Relaxed surfaces of HoRu3C (Pm-3m)

Miller indices refer to the conventional cell with roughly a = 4.1 Å. A slab's termination, or an adsorbate's site, needn't be the most stable one. Unless it was free, the lattice is the bulk crystal's, which may come from another functional.

A (100) slab (2 C, 2 Ho and 6 Ru atoms), relaxed in RPBE with the first 5 atoms held:
10
Lattice="4.1699 0 0 0 4.1699 0 0 0 21.5948" pbc="T T F"
C 2.085 2.085 6.419
Ru 2.085 0 6.514
Ru 0 2.085 6.514
Ho 0 0 8.505
Ru 2.085 2.085 8.505
Ru 2.085 0 10.64
Ru 0 2.085 10.64
C 2.085 2.085 10.58
Ru 2.085 2.085 12.553
Ho 0 0 12.731

A (100) slab (2 C, 2 Ho and 6 Ru atoms), relaxed in RPBE with the first 5 atoms held:
10
Lattice="4.1699 0 0 0 4.1699 0 0 0 21.5948" pbc="T T F"
Ho 0 0 6.401
Ru 2.085 2.085 6.55
Ru 2.085 0 8.505
Ru 0 2.085 8.505
C 2.085 2.085 8.505
Ho 0 0 10.608
Ru 2.085 2.085 10.617
Ru 2.085 0 12.599
Ru 0 2.085 12.599
C 2.085 2.085 12.692

A (100) slab with N added as an adsorbate (4 C, 4 Ho, 1 N and 12 Ru atoms), relaxed in RPBE with the first 10 atoms held:
21
Lattice="4.1699 4.1699 0 -4.1699 4.1699 0 0 0 21.5948" pbc="T T F"
C -2.085 2.085 6.419
C 2.085 2.085 6.419
Ru 0 2.085 6.514
Ru -2.085 4.17 6.514
Ru 2.085 4.17 6.514
Ru 0 6.255 6.514
Ho 0 0 8.505
Ru -2.085 2.085 8.505
Ru 2.085 2.085 8.505
Ho 0 4.17 8.505
Ru 2.085 4.17 10.526
C -2.085 2.09 10.598
C -2.085 6.25 10.598
Ru 0 2.085 10.688
Ru -2.085 4.17 10.672
Ru 0 6.255 10.688
Ru 2.085 2.401 12.568
Ru 2.085 5.939 12.568
Ho -3.931 4.17 12.849
Ho -0.239 4.17 12.849
N 2.085 4.17 13.413
